Relaxed structures from a DFT study of Si on N's site in YAl3N4 (Cm)

They can include metastable forms and reference structures, such as a clean host or a free molecule. Learned potentials proposed many of the starting structures, and made any amorphous part.

A periodic cell (Al27N35SiY9, charge +1), relaxed in r2SCAN:
72
Lattice="0 -9.8123 0 9.1326 0 5.0285 -8.6343 -4.9061 5.0669" pbc="T T T"
N -0.277 -8.004 1.163
N 0.066 -4.814 1.421
N 0.129 -1.596 1.392
Al 1.471 -7.876 2.093
Al 1.772 -4.83 2.138
Al 1.771 -1.76 2.256
Al -1.349 -11.435 2.533
Al -1.416 -4.883 2.524
Al -1.44 -8.121 2.608
N 4.24 -8.508 2.682
N 4.676 -5.038 3.413
N -1.206 -9.778 3.463
N -1.328 -3.245 3.545
N 4.959 -1.736 3.53
N -1.331 -6.502 3.576
N -4.704 -6.576 3.816
N -4.628 -3.196 3.825
N -4.626 -9.805 3.934
N 1.157 -8.089 3.959
N 7.231 -6.604 3.988
N 1.204 -4.893 4.007
N 1.179 -11.492 4.059
N 7.221 -9.796 4.05
Al -5.451 -4.865 4.154
Al -5.534 -11.423 4.38
Al -5.525 -8.199 4.433
Al 0.364 -9.806 4.51
Al 6.304 -4.987 4.473
Al 0.303 -6.502 4.584
Al 0.303 -3.276 4.555
Al 6.445 -1.779 4.651
Y 3.262 -8.208 4.767
Y 3.233 -1.618 4.899
Al 6.98 -8.145 5.014
Y 3.164 -4.912 5.033
Y -2.703 -9.863 5.053
Y -8.581 -8.123 5.09
Y -8.356 -4.881 5.112
Y -2.905 -6.527 5.163
Y -2.85 -3.398 5.183
N 3.356 -9.768 6.241
N 3.376 -6.658 6.224
N 3.406 -3.213 6.282
N -2.603 -11.499 6.418
N -6.019 -11.312 6.433
N -2.56 -8.222 6.405
N -2.168 -4.997 6.43
N 0.073 -9.84 6.52
N 5.992 -4.93 6.482
N 0.172 -3.247 6.546
N 6.073 -1.625 6.541
N -5.83 -8.189 6.594
N 6.003 -8.197 6.607
N 0.208 -6.628 6.57
Si -5.567 -14.498 6.687
Al -0.886 -11.502 7.148
Al 5.026 -9.817 7.103
Al 5.034 -6.579 7.057
Al -0.52 -4.939 7.146
Al 5.096 -3.233 7.062
Al -0.849 -8.21 7.157
Al -4.211 -11.485 7.337
Al 1.88 -9.808 7.384
Al 1.96 -6.655 7.42
Al 1.926 -3.21 7.395
Al -4.007 -8.24 7.549
Al -3.103 -4.987 7.945
N 1.993 -4.924 8.287
N 2.034 -11.427 8.375
N 2.008 -8.243 8.47
N -1.362 -8.292 9.056
Y 0.597 -11.199 9.993

A periodic cell (Al27N35SiY9, charge +5), relaxed in HSE06:
72
Lattice="0 -9.8123 0 9.1326 0 5.0285 -8.6343 -4.9061 5.0669" pbc="T T T"
Y -0.047 -6.663 0.055
Y -0.044 -3.149 0.055
Y -1.716 -9.811 1.09
N 0.461 -8.444 1.262
N 0.196 -4.906 1.261
N 0.447 -1.364 1.259
Al 1.886 -4.905 2.045
Al 2.354 -8.059 2.217
Al 2.355 -1.746 2.212
Al -1.212 -4.908 2.443
Al -0.247 -8.14 2.958
Al -0.248 -1.675 2.958
N 4.442 -8.156 3.172
N 4.446 -1.662 3.175
N 4.76 -4.908 3.387
N -0.898 -9.813 3.459
N -0.96 -6.533 3.457
N -0.961 -3.283 3.459
N 6.839 -9.81 3.843
N -4.657 -9.809 3.88
N -4.559 -6.582 3.881
Al -5.348 -4.904 3.892
N -4.561 -3.225 3.883
N 1.341 -8.127 3.969
N 1.452 -4.906 3.989
N 1.342 -1.684 3.964
Al 6.116 -8.03 4.269
Al 6.118 -1.782 4.27
Al 6.353 -4.905 4.416
Al -5.53 -11.431 4.457
Al -5.53 -8.189 4.455
Al 0.535 -6.388 4.67
Al 0.535 -3.424 4.669
Al 0.644 -9.813 4.788
Y -2.635 -9.814 4.861
Y -2.622 -6.556 4.945
Y -2.624 -3.262 4.947
Y 3.282 -8.087 5.135
Y 3.349 -4.907 5.077
Y 3.281 -1.727 5.133
Si -7.396 -4.907 5.622
N 5.652 -8.258 6.172
N 5.654 -1.553 6.174
N -2.528 -11.418 6.268
N 3.01 -9.814 6.299
N -2.529 -8.212 6.268
N -2.431 -4.909 6.259
N -5.741 -11.374 6.452
N -5.743 -8.246 6.451
N 3.265 -6.459 6.522
N 6.059 -4.905 6.495
N 3.268 -3.354 6.525
N 0.076 -9.812 6.599
N 0.135 -6.519 6.599
N 0.139 -3.292 6.601
Al 5.083 -6.589 7.049
Al -0.885 -11.441 7.127
Al 4.691 -9.812 7.061
Al -0.886 -8.183 7.127
Al 5.085 -3.221 7.05
Al -0.811 -4.906 7.164
Al -4.003 -11.338 7.357
Al -4.004 -8.29 7.357
Al 1.796 -13.049 7.624
Al 1.745 -9.814 7.618
Al 1.794 -6.579 7.622
Al -3.5 -4.908 7.684
N 1.936 -11.441 8.579
N 1.936 -8.186 8.576
N 1.899 -4.906 8.881
N -1.459 -11.464 8.969
N -1.457 -8.161 8.968

A periodic cell (Al27N35SiY9, charge +4, net moment 1 μB), relaxed in HSE06:
72
Lattice="0 -9.8123 0 9.1326 0 5.0285 -8.6343 -4.9061 5.0669" pbc="T T T"
Y -0.025 -6.667 0.057
Y -0.024 -3.14 0.056
Y -1.714 -9.814 1.106
N 0.464 -8.467 1.239
N 0.462 -1.344 1.241
N 0.205 -4.904 1.257
Al 1.892 -4.905 2.055
Al 2.374 -8.18 2.215
Al 2.378 -1.63 2.215
Al -1.217 -4.907 2.427
Al -0.232 -8.139 2.943
Al -0.232 -1.676 2.942
N 4.52 -8.125 3.219
N 4.517 -1.688 3.219
N -0.969 -6.533 3.438
N 4.773 -4.907 3.377
N -0.967 -3.283 3.441
N -0.893 -9.814 3.455
N -4.667 -9.81 3.902
N 6.868 -9.81 3.864
N -4.575 -6.569 3.891
N -4.577 -3.239 3.893
N 1.319 -8.115 3.996
N 1.442 -4.906 3.988
N 1.322 -1.698 3.993
Al -5.411 -4.905 4.085
Al 6.142 -8.023 4.29
Al 6.143 -1.786 4.29
Al 6.363 -4.904 4.416
Al -5.534 -11.447 4.471
Al -5.534 -8.174 4.47
Al 0.53 -6.395 4.661
Al 0.531 -3.417 4.662
Al 0.635 -9.812 4.783
Y -2.635 -9.813 4.856
Y -2.62 -6.551 4.942
Y -2.621 -3.264 4.945
Y 3.287 -8.106 5.115
Y 3.349 -4.909 5.057
Y 3.284 -1.711 5.117
Si -7.418 -4.907 5.505
N 5.668 -8.254 6.204
N 5.666 -1.56 6.204
N -2.53 -11.415 6.261
N 3.025 -9.814 6.314
N -2.531 -8.212 6.26
N -2.448 -4.908 6.273
N -5.748 -11.418 6.474
N -5.747 -8.204 6.473
N 3.255 -6.475 6.482
N 6.051 -4.905 6.487
N 3.257 -3.342 6.486
N 0.077 -9.812 6.6
N 0.113 -6.526 6.576
N 0.113 -3.284 6.578
Al -0.884 -11.44 7.123
Al 4.697 -9.812 7.078
Al -0.885 -8.183 7.122
Al 5.052 -6.571 7.06
Al 5.054 -3.241 7.062
Al -0.81 -4.906 7.177
Al -4.001 -11.348 7.364
Al -4.001 -8.279 7.364
Al 1.785 -13.068 7.59
Al 1.751 -9.815 7.618
Al 1.784 -6.561 7.587
Al -3.521 -4.906 7.705
N 1.941 -11.454 8.567
N 1.94 -8.175 8.565
N 1.798 -4.909 8.74
N -1.434 -11.455 8.973
N -1.433 -8.167 8.971

A periodic cell (Al27N35SiY9, charge +3), relaxed in HSE06:
72
Lattice="0 -9.8123 0 9.1326 0 5.0285 -8.6343 -4.9061 5.0669" pbc="T T T"
Y 0.089 -9.814 0.069
N 0.102 -8.165 1.373
N 0.173 -4.904 1.385
N 0.098 -1.651 1.37
Al 1.854 -4.907 2.15
Al 1.629 -7.899 2.306
Al 1.618 -1.929 2.303
Al -1.362 -8.176 2.531
Al -1.35 -4.908 2.46
Al -1.364 -1.641 2.533
Al 5.371 -9.812 2.995
N 4.756 -4.906 3.415
N -1.244 -9.814 3.492
N -1.272 -6.513 3.492
N -1.274 -3.305 3.495
N 4.901 -8.122 3.581
N 4.899 -1.69 3.583
N -4.636 -6.566 3.82
N -4.64 -3.243 3.822
Al -5.602 -4.909 3.901
N -4.623 -9.81 3.961
N 1.271 -4.903 4.004
N 1.194 -11.492 4.075
N 1.195 -8.127 4.079
Al -5.512 -11.446 4.381
Al -5.511 -8.174 4.378
Al 0.342 -9.809 4.536
Al 0.328 -6.503 4.532
Al 6.364 -4.905 4.458
Al 0.326 -3.308 4.535
Al 6.44 -8.034 4.606
Al 6.44 -1.774 4.608
Y 3.234 -8.21 4.973
Y 3.244 -4.91 5.017
Y 3.23 -1.608 4.974
Y -8.565 -11.416 5.072
Y -2.726 -9.812 5.105
Y -8.568 -8.209 5.066
Y -2.807 -6.48 5.068
Y -2.811 -3.328 5.071
N 3.385 -6.577 6.326
Si -5.467 -4.888 6.329
N -3.778 -4.907 6.308
N 3.386 -3.244 6.327
N -2.576 -11.517 6.381
N 3.375 -9.817 6.356
N -2.578 -8.105 6.379
N 0.072 -9.811 6.519
N 6.092 -8.188 6.519
N 0.074 -6.57 6.489
N 6.039 -4.906 6.454
N 0.075 -3.24 6.492
N 6.095 -1.625 6.524
N -5.815 -11.489 6.597
N -5.815 -8.129 6.6
Al 5.117 -6.577 7.039
Al 5.118 -3.238 7.04
Al -0.873 -11.435 7.144
Al 5.082 -9.812 7.115
Al -0.875 -8.187 7.141
Al 1.878 -12.952 7.361
Al 1.869 -9.816 7.446
Al 1.875 -6.678 7.358
Al -0.162 -4.905 7.35
Al -3.989 -11.471 7.563
Al -3.988 -8.153 7.562
N 1.708 -4.91 8.169
N 1.996 -11.434 8.446
N 1.998 -8.196 8.444
N -1.421 -4.905 8.866
N -1.333 -11.402 9.023
N -1.336 -8.218 9.021

A periodic cell (Al27N35SiY9, charge +2, net moment 1 μB), relaxed in HSE06:
72
Lattice="0 -9.8123 0 9.1326 0 5.0285 -8.6343 -4.9061 5.0669" pbc="T T T"
Y 0.144 -0.004 0.09
N 0.089 -8.148 1.37
N 0.152 -4.908 1.387
N 0.088 -1.672 1.369
Al 1.852 -4.907 2.133
Al 1.69 -7.925 2.241
Al 1.688 -1.889 2.24
Al -1.359 -8.166 2.529
Al -1.362 -4.91 2.465
Al -1.359 -1.653 2.53
Al 5.376 -9.816 2.969
N 4.766 -4.909 3.425
N -1.24 -9.815 3.479
N -1.29 -6.51 3.503
N -1.291 -3.311 3.504
N 4.918 -8.119 3.573
N 4.919 -1.7 3.575
N -4.65 -6.57 3.817
N -4.65 -3.239 3.817
N -4.614 -9.81 3.946
N 1.193 -8.12 4.041
Al -5.595 -4.906 3.994
N 1.266 -4.904 3.998
N 1.191 -1.69 4.039
Al -5.511 -11.438 4.406
Al -5.511 -8.186 4.407
Al 0.355 -9.811 4.504
Al 0.329 -6.508 4.516
Al 6.369 -4.907 4.461
Al 0.327 -3.304 4.517
Al 6.453 -8.042 4.603
Al 6.455 -1.772 4.604
Y 3.227 -8.215 4.936
Y 3.226 -1.605 4.935
Y 3.238 -4.911 5.008
Y -8.559 -11.414 5.068
Y -2.718 -9.815 5.089
Y -8.56 -8.216 5.066
Y -2.831 -6.483 5.081
Y -2.833 -3.332 5.084
N 3.375 -9.818 6.329
N 3.386 -6.591 6.298
N -3.802 -4.91 6.295
N 3.387 -3.23 6.298
N -2.57 -11.508 6.379
N -2.57 -8.12 6.378
Si -5.541 -4.905 6.445
N 0.083 -9.813 6.505
N 6.09 -8.187 6.518
N 0.089 -6.572 6.491
N 6.03 -4.908 6.454
N 0.089 -3.241 6.492
N 6.094 -1.627 6.521
N -5.814 -11.418 6.578
N -5.815 -8.205 6.578
Al 5.104 -6.579 7.038
Al 5.106 -3.236 7.038
Al -0.864 -11.438 7.137
Al 5.079 -9.814 7.102
Al -0.864 -8.188 7.136
Al 1.901 -12.954 7.362
Al 1.881 -9.817 7.435
Al 1.9 -6.679 7.361
Al -0.142 -4.907 7.36
Al -3.994 -11.462 7.551
Al -3.992 -8.168 7.55
N 1.733 -4.91 8.166
N 2.008 -11.43 8.442
N 2.009 -8.203 8.441
N -1.405 -4.907 8.871
N -1.325 -11.401 9.019
N -1.326 -8.224 9.017

A periodic cell (Al27N35SiY9, charge +1), relaxed in HSE06:
72
Lattice="0 -9.8123 0 9.1326 0 5.0285 -8.6343 -4.9061 5.0669" pbc="T T T"
Y 0.247 -9.815 0.145
N 0.057 -8.122 1.382
N 0.128 -4.908 1.399
N 0.057 -1.696 1.38
Al 1.843 -4.905 2.129
Al 1.73 -7.934 2.196
Al 1.729 -1.875 2.196
Al -1.37 -8.157 2.539
Al -1.379 -4.909 2.479
Al -1.368 -1.66 2.539
N 4.765 -4.908 3.44
N -1.25 -9.814 3.482
N -1.311 -6.502 3.523
N -1.313 -3.315 3.523
N 4.94 -8.114 3.579
N 4.941 -1.703 3.58
N -4.663 -6.571 3.818
N -4.66 -3.231 3.816
N -4.62 -9.808 3.938
N 1.173 -8.109 4.029
N 1.254 -4.903 4.003
N 1.17 -1.7 4.028
Al -5.586 -4.902 4.068
Al -5.52 -11.43 4.429
Al -5.52 -8.189 4.429
Al 0.355 -9.81 4.489
Al 0.318 -6.508 4.519
Al 6.366 -4.905 4.472
Al 0.317 -3.301 4.519
Al 6.472 -8.053 4.615
Al 6.473 -1.757 4.616
Y 3.213 -8.217 4.899
Y 3.212 -1.598 4.897
Y 3.225 -4.908 5.01
Y -8.558 -11.411 5.074
Y -2.725 -9.814 5.088
Y -8.558 -8.219 5.073
Y -2.855 -6.48 5.099
Y -2.854 -3.333 5.101
N 3.365 -9.815 6.306
N 3.38 -6.604 6.28
N -3.809 -4.907 6.29
N 3.381 -3.211 6.28
N -2.571 -11.497 6.389
N -2.571 -8.13 6.387
N 0.082 -9.811 6.507
N 6.078 -8.184 6.529
N 0.09 -6.569 6.507
Si -5.602 -4.905 6.526
N 6.016 -4.906 6.461
N 0.091 -3.241 6.508
N 6.083 -1.624 6.53
N -5.816 -11.365 6.57
N -5.816 -8.256 6.57
Al 5.088 -6.581 7.041
Al 5.09 -3.229 7.04
Al -0.864 -11.436 7.144
Al 5.065 -9.812 7.096
Al -0.864 -8.187 7.143
Al 1.913 -12.952 7.367
Al 1.882 -9.815 7.428
Al 1.912 -6.676 7.368
Al -0.134 -4.905 7.393
Al -4.001 -11.455 7.554
Al -4.001 -8.174 7.553
Al -3.257 -4.908 8.021
N 1.751 -4.908 8.167
N 2.01 -11.424 8.442
N 2.011 -8.206 8.441
N -1.387 -4.906 8.897
N -1.324 -11.397 9.027
N -1.324 -8.226 9.026

A periodic cell (Al27N35SiY9, charge -1), relaxed in HSE06:
72
Lattice="0 -9.8123 0 9.1326 0 5.0285 -8.6343 -4.9061 5.0669" pbc="T T T"
N 0.002 -8.093 1.349
N 0 -1.723 1.345
N 0.088 -4.908 1.399
Al 1.807 -4.905 2.126
Al 1.671 -7.959 2.162
Al 1.67 -1.852 2.162
Al -1.409 -8.155 2.509
Al -1.398 -4.909 2.511
Al -1.408 -1.662 2.509
N -1.251 -9.815 3.452
N 4.923 -8.133 3.526
N -1.34 -6.53 3.54
N 4.733 -4.909 3.45
N -1.339 -3.288 3.54
N 4.924 -1.685 3.527
N -4.654 -6.585 3.792
N -4.652 -3.218 3.791
N -4.643 -9.808 3.925
N 1.168 -8.112 4.011
N 1.211 -4.904 4.001
N 1.164 -1.697 4.011
Al -5.522 -4.903 4.091
Al -5.53 -11.441 4.413
Al -5.53 -8.177 4.413
Al 0.348 -9.811 4.471
Al 6.344 -4.906 4.467
Al 6.474 -8.155 4.564
Al 0.294 -6.521 4.553
Al 0.293 -3.289 4.553
Al 6.475 -1.657 4.565
Y 3.211 -8.212 4.881
Y 3.21 -1.6 4.879
Y -8.599 -11.401 5.048
Y -2.736 -9.813 5.048
Y -8.598 -8.228 5.047
Y 3.182 -4.907 5.011
Y -2.872 -13.156 5.142
Y -2.871 -6.47 5.143
Y -8.379 -4.908 5.166
N 3.341 -9.814 6.29
N 3.363 -6.609 6.259
N 3.363 -3.204 6.259
N -2.574 -11.457 6.379
N -2.574 -8.17 6.38
N 0.148 -13.033 6.539
N 0.082 -9.812 6.497
N 6.038 -8.193 6.509
N 0.148 -6.591 6.538
Si -5.665 -4.905 6.498
N -2.261 -4.907 6.451
N 6.007 -4.905 6.464
N 6.038 -1.617 6.51
N -5.847 -11.368 6.572
N -5.848 -8.253 6.572
Al 5.069 -6.589 7.027
Al 5.068 -3.22 7.026
Al -0.86 -11.449 7.132
Al 5.039 -9.811 7.08
Al -0.86 -8.175 7.131
Al -0.629 -4.906 7.221
Al 1.874 -9.815 7.426
Al 1.893 -6.607 7.397
Al 1.893 -3.21 7.398
Al -4.005 -11.45 7.549
Al -4.005 -8.179 7.549
Al -3.544 -4.909 7.743
N 1.934 -4.909 8.255
N 2.004 -11.429 8.441
N 2.005 -8.199 8.441
N -1.363 -11.408 9.014
N -1.363 -8.215 9.013
N -1.274 -4.906 9.1

A periodic cell (Al27N35SiY9, net moment 1 μB), relaxed in HSE06:
72
Lattice="0 -9.8123 0 9.1326 0 5.0285 -8.6343 -4.9061 5.0669" pbc="T T T"
N 0.013 -8.116 1.34
N 0.012 -1.697 1.336
N 0.109 -4.906 1.389
Al 1.81 -4.906 2.135
Al 1.614 -7.947 2.212
Al 1.61 -1.87 2.209
Al -1.411 -8.165 2.504
Al -1.384 -4.909 2.5
Al -1.41 -1.651 2.503
N 4.728 -4.909 3.441
N -1.25 -9.815 3.457
N 4.908 -8.137 3.52
N -1.32 -6.535 3.52
N -1.319 -3.282 3.519
N 4.905 -1.678 3.518
N -4.653 -6.584 3.797
N -4.653 -3.229 3.8
N -4.647 -9.812 3.933
N 1.172 -11.497 4.024
N 1.172 -8.124 4.027
Al -5.525 -4.91 4.049
N 1.219 -4.905 3.999
Al -5.531 -11.449 4.388
Al -5.53 -8.176 4.387
Al 0.338 -9.811 4.495
Al 6.341 -4.907 4.465
Al 6.458 -8.142 4.565
Al 0.299 -6.519 4.556
Al 0.299 -3.292 4.555
Al 6.456 -1.671 4.564
Y 3.219 -8.213 4.902
Y 3.219 -1.606 4.904
Y 3.189 -4.91 5.015
Y -2.85 -13.153 5.122
Y -2.738 -9.814 5.054
Y -2.851 -6.474 5.122
Y -8.436 -4.905 5.116
N 3.344 -9.816 6.304
N 3.368 -6.606 6.27
N 3.369 -3.215 6.272
N -2.573 -11.464 6.378
N -2.574 -8.164 6.377
N -2.248 -4.907 6.421
N 0.078 -9.813 6.502
N 6.039 -8.195 6.507
N 0.148 -6.594 6.53
Si -5.602 -4.903 6.474
N 6.015 -4.907 6.463
N 0.15 -3.22 6.529
N 6.038 -1.62 6.508
N -5.848 -11.426 6.586
N -5.848 -8.196 6.586
Al 5.077 -6.588 7.027
Al 5.077 -3.229 7.028
Al -0.862 -11.45 7.132
Al 5.042 -9.813 7.085
Al -0.863 -8.176 7.13
Al -0.62 -4.907 7.193
Al 1.867 -9.817 7.428
Al 1.887 -6.613 7.389
Al 1.887 -3.21 7.391
Al -3.993 -11.456 7.554
Al -3.994 -8.174 7.553
Al -3.458 -4.907 7.77
N 1.921 -4.912 8.249
N 1.997 -11.434 8.44
N 1.997 -8.199 8.44
N -1.367 -11.412 9.014
N -1.37 -8.213 9.013
N -1.322 -4.907 9.069
Y 0.532 -11.406 10.073
Y 0.53 -8.223 10.07

A periodic cell (Al27N35SiY9, charge +1, net moment 2 μB), relaxed in HSE06:
72
Lattice="0 -9.8123 0 9.1326 0 5.0285 -8.6343 -4.9061 5.0669" pbc="T T T"
N 0.046 -8.147 1.324
N 0.047 -1.662 1.324
N 0.121 -4.902 1.384
Al 1.818 -4.904 2.133
Al 1.616 -7.913 2.232
Al 1.614 -1.902 2.231
Al -1.389 -8.169 2.5
Al -1.378 -4.907 2.486
Al -1.39 -1.644 2.501
N 4.729 -4.907 3.437
N -1.247 -9.813 3.453
N 4.881 -8.138 3.503
N -1.301 -6.535 3.499
N -1.299 -3.277 3.5
N 4.879 -1.674 3.501
N -4.655 -6.58 3.811
N -4.656 -3.232 3.815
N -4.64 -9.811 3.936
N 1.172 -11.498 4.031
N 1.17 -8.119 4.033
N 1.228 -4.903 3.995
Al -5.516 -4.91 4.06
Al -5.531 -11.442 4.395
Al -5.53 -8.181 4.39
Al 0.338 -9.809 4.499
Al 0.307 -6.513 4.549
Al 6.338 -4.905 4.466
Al 0.309 -3.295 4.549
Al 6.416 -8.076 4.594
Al 6.416 -1.734 4.593
Y 3.208 -8.211 4.919
Y 3.21 -1.608 4.921
Y -8.592 -11.402 5.048
Y -8.593 -8.217 5.045
Y 3.194 -4.91 5.015
Y -2.831 -13.126 5.089
Y -2.731 -9.814 5.059
Y -2.832 -6.501 5.089
Y -8.575 -4.906 5.053
N 3.349 -9.815 6.31
N 3.364 -6.597 6.285
N 3.365 -3.224 6.287
N -2.571 -11.465 6.381
N -2.572 -8.163 6.381
N -2.31 -4.907 6.385
N 0.079 -9.812 6.505
N 6.044 -8.185 6.511
N 0.14 -6.58 6.527
Si -5.627 -4.897 6.519
N 6.014 -4.906 6.465
N 0.142 -3.232 6.528
N 6.043 -1.629 6.511
N -5.848 -11.423 6.576
N -5.847 -8.197 6.58
Al 5.073 -6.577 7.037
Al 5.072 -3.238 7.039
Al -0.864 -11.446 7.132
Al 5.044 -9.812 7.092
Al -0.864 -8.179 7.131
Al -0.636 -4.906 7.114
Al 1.868 -9.817 7.432
Al 1.886 -6.608 7.404
Al 1.887 -3.213 7.406
Al -4.002 -11.448 7.54
Al -4.004 -8.179 7.539
Al -3.21 -4.905 7.937
N 1.911 -4.911 8.302
N 1.995 -11.434 8.442
N 1.995 -8.2 8.441
N -1.367 -11.409 9.021
N -1.37 -8.213 9.02
N -1.455 -4.905 9.012

A periodic cell (Al27N35SiY9, charge +3), relaxed in HSE06:
72
Lattice="0 -9.8123 0 9.1326 0 5.0285 -8.6343 -4.9061 5.0669" pbc="T T T"
Y 0.036 -9.814 0.094
N 0.096 -8.145 1.367
N 0.153 -4.907 1.392
N 0.095 -1.671 1.365
Al 1.856 -4.905 2.128
Al 1.686 -7.877 2.219
Al 1.686 -1.932 2.219
Al -1.355 -8.163 2.532
Al -1.353 -4.909 2.476
Al -1.353 -1.655 2.533
Al 5.386 -9.815 3.003
N 4.752 -4.908 3.429
N -1.229 -9.814 3.47
N -1.283 -6.515 3.51
N -1.286 -3.303 3.512
N 4.884 -8.121 3.579
N 4.884 -1.696 3.581
Al -5.586 -4.904 3.825
N -4.663 -6.555 3.853
N -4.666 -3.251 3.851
N -4.609 -9.809 3.957
N 1.228 -8.126 4.018
N 1.272 -4.903 3.996
N 1.225 -1.681 4.016
Al -5.521 -11.425 4.424
Al -5.521 -8.195 4.424
Al 0.37 -9.81 4.491
Al 0.34 -6.509 4.512
Al 6.354 -4.905 4.463
Al 0.339 -3.301 4.512
Al 6.425 -8.02 4.607
Al 6.426 -1.791 4.61
Y 3.23 -8.19 4.989
Y 3.235 -4.907 5.02
Y 3.227 -1.625 4.987
Y -8.58 -11.409 5.065
Y -2.705 -9.813 5.089
Y -8.58 -8.219 5.064
Y -2.817 -6.477 5.088
Y -2.821 -3.335 5.09
N 3.375 -9.815 6.347
N -3.779 -4.908 6.33
N -2.576 -11.511 6.381
N -2.576 -8.115 6.381
N 3.38 -6.558 6.355
Si -5.471 -4.908 6.429
N 3.382 -3.257 6.354
N 0.083 -9.811 6.497
N 6.086 -8.182 6.523
N 0.088 -6.57 6.493
N 6.034 -4.907 6.472
N 0.091 -3.239 6.492
N 6.09 -1.63 6.527
N -5.809 -11.41 6.564
N -5.809 -8.211 6.565
Al -0.87 -11.43 7.136
Al 5.078 -9.813 7.118
Al -0.871 -8.192 7.136
Al 5.117 -6.576 7.056
Al 5.119 -3.237 7.054
Al 1.873 -12.941 7.384
Al 1.875 -9.815 7.444
Al 1.871 -6.687 7.383
Al -0.164 -4.905 7.353
Al -4.002 -11.456 7.552
Al -4.002 -8.172 7.551
N 1.713 -4.907 8.225
N 2 -11.422 8.455
N 2.001 -8.207 8.453
N -1.434 -4.904 8.864
N -1.346 -11.398 9.014
N -1.346 -8.223 9.014

A periodic cell (Al27N35SiY9, charge +5), relaxed in DD-RSH-CAM:
72
Lattice="0 -9.8123 0 9.1326 0 5.0285 -8.6343 -4.9061 5.0669" pbc="T T T"
Y -0.043 -3.153 0.05
Y -0.045 -6.66 0.05
Y -1.729 -9.813 1.096
N 0.456 -8.448 1.259
N 0.201 -4.907 1.261
N 0.44 -1.362 1.256
Al 1.887 -4.905 2.045
Al 2.35 -8.055 2.215
Al 2.35 -1.752 2.212
Al -1.198 -4.907 2.445
Al -0.239 -8.141 2.958
Al -0.241 -1.672 2.958
N 4.455 -8.153 3.178
N 4.459 -1.663 3.18
N 4.76 -4.907 3.383
N -0.891 -9.812 3.467
N -0.956 -6.534 3.461
N -0.957 -3.28 3.462
N 6.839 -9.811 3.843
N -4.656 -9.81 3.879
N -4.56 -6.58 3.881
Al -5.352 -4.905 3.901
N -4.563 -3.228 3.882
N 1.344 -8.127 3.967
N 1.451 -4.906 3.991
N 1.344 -1.683 3.963
Al 6.116 -8.03 4.272
Al 6.117 -1.783 4.272
Al 6.35 -4.906 4.408
Al -5.531 -11.431 4.453
Al -5.53 -8.19 4.452
Al 0.535 -6.388 4.667
Al 0.534 -3.425 4.665
Al 0.641 -9.811 4.786
Y -2.634 -9.814 4.864
Y -2.623 -6.555 4.945
Y -2.625 -3.262 4.946
Y 3.286 -8.091 5.135
Y 3.348 -4.907 5.075
Y 3.285 -1.724 5.133
Si -7.411 -4.909 5.622
N 5.645 -8.254 6.176
N 5.646 -1.558 6.178
N -2.528 -11.419 6.266
N 3.007 -9.815 6.299
N -2.529 -8.21 6.265
N -2.427 -4.909 6.259
N -5.739 -11.376 6.455
N -5.74 -8.246 6.454
N 3.262 -6.46 6.517
N 6.055 -4.905 6.493
N 3.263 -3.354 6.52
N 0.075 -9.812 6.599
N 0.136 -6.52 6.599
N 0.14 -3.292 6.6
Al -0.889 -11.441 7.128
Al 4.682 -9.813 7.061
Al -0.89 -8.184 7.127
Al 5.074 -6.584 7.051
Al 5.074 -3.226 7.052
Al -0.81 -4.906 7.16
Al -3.999 -11.341 7.358
Al -3.999 -8.286 7.357
Al 1.797 -13.042 7.62
Al 1.744 -9.813 7.614
Al 1.796 -6.583 7.617
Al -3.485 -4.907 7.692
N 1.939 -11.438 8.579
N 1.939 -8.186 8.576
N 1.902 -4.905 8.889
N -1.46 -11.464 8.969
N -1.458 -8.161 8.967

A periodic cell (Al27N35SiY9, charge +4, net moment 1 μB), relaxed in DD-RSH-CAM:
72
Lattice="0 -9.8123 0 9.1326 0 5.0285 -8.6343 -4.9061 5.0669" pbc="T T T"
Y -0.023 -6.663 0.051
Y -0.022 -3.146 0.051
Y -1.728 -9.813 1.113
N 0.462 -8.469 1.238
N 0.459 -1.344 1.239
N 0.211 -4.905 1.258
Al 1.893 -4.906 2.056
Al 2.361 -8.174 2.21
Al 2.365 -1.638 2.21
Al -1.204 -4.906 2.431
Al -0.228 -8.141 2.944
Al -0.227 -1.672 2.945
N 4.536 -8.122 3.226
N 4.531 -1.689 3.224
N -0.966 -6.533 3.442
N 4.773 -4.906 3.374
N -0.965 -3.28 3.445
N -0.888 -9.813 3.461
N -4.667 -9.811 3.899
N 6.87 -9.811 3.864
N -4.578 -6.567 3.891
N -4.58 -3.242 3.893
N 1.318 -8.113 3.996
N 1.441 -4.906 3.99
N 1.321 -1.699 3.994
Al -5.416 -4.906 4.088
Al 6.145 -8.022 4.293
Al 6.144 -1.788 4.292
Al 6.361 -4.905 4.41
Al -5.535 -11.448 4.466
Al -5.534 -8.175 4.465
Al 0.528 -6.395 4.659
Al 0.528 -3.418 4.659
Al 0.632 -9.811 4.782
Y -2.635 -9.814 4.859
Y -2.623 -6.55 4.944
Y -2.624 -3.265 4.946
Y 3.289 -8.11 5.112
Y 3.348 -4.907 5.056
Y 3.287 -1.707 5.114
Si -7.427 -4.908 5.506
N 5.662 -8.25 6.207
N 5.66 -1.565 6.206
N -2.529 -11.416 6.259
N 3.022 -9.814 6.313
N -2.529 -8.211 6.258
N -2.445 -4.908 6.274
N -5.745 -11.42 6.477
N -5.744 -8.204 6.476
N 3.252 -6.477 6.475
N 6.047 -4.905 6.484
N 3.253 -3.34 6.48
N 0.076 -9.812 6.599
N 0.115 -6.527 6.578
N 0.115 -3.284 6.579
Al -0.887 -11.44 7.124
Al 4.689 -9.812 7.076
Al -0.888 -8.184 7.123
Al 5.043 -6.567 7.061
Al 5.043 -3.245 7.063
Al -0.809 -4.906 7.173
Al -3.995 -11.351 7.367
Al -3.995 -8.274 7.365
Al 1.787 -13.063 7.587
Al 1.751 -9.813 7.614
Al 1.788 -6.564 7.584
Al -3.504 -4.905 7.717
N 1.943 -11.452 8.566
N 1.943 -8.175 8.565
N 1.804 -4.908 8.746
N -1.433 -11.454 8.973
N -1.434 -8.168 8.971
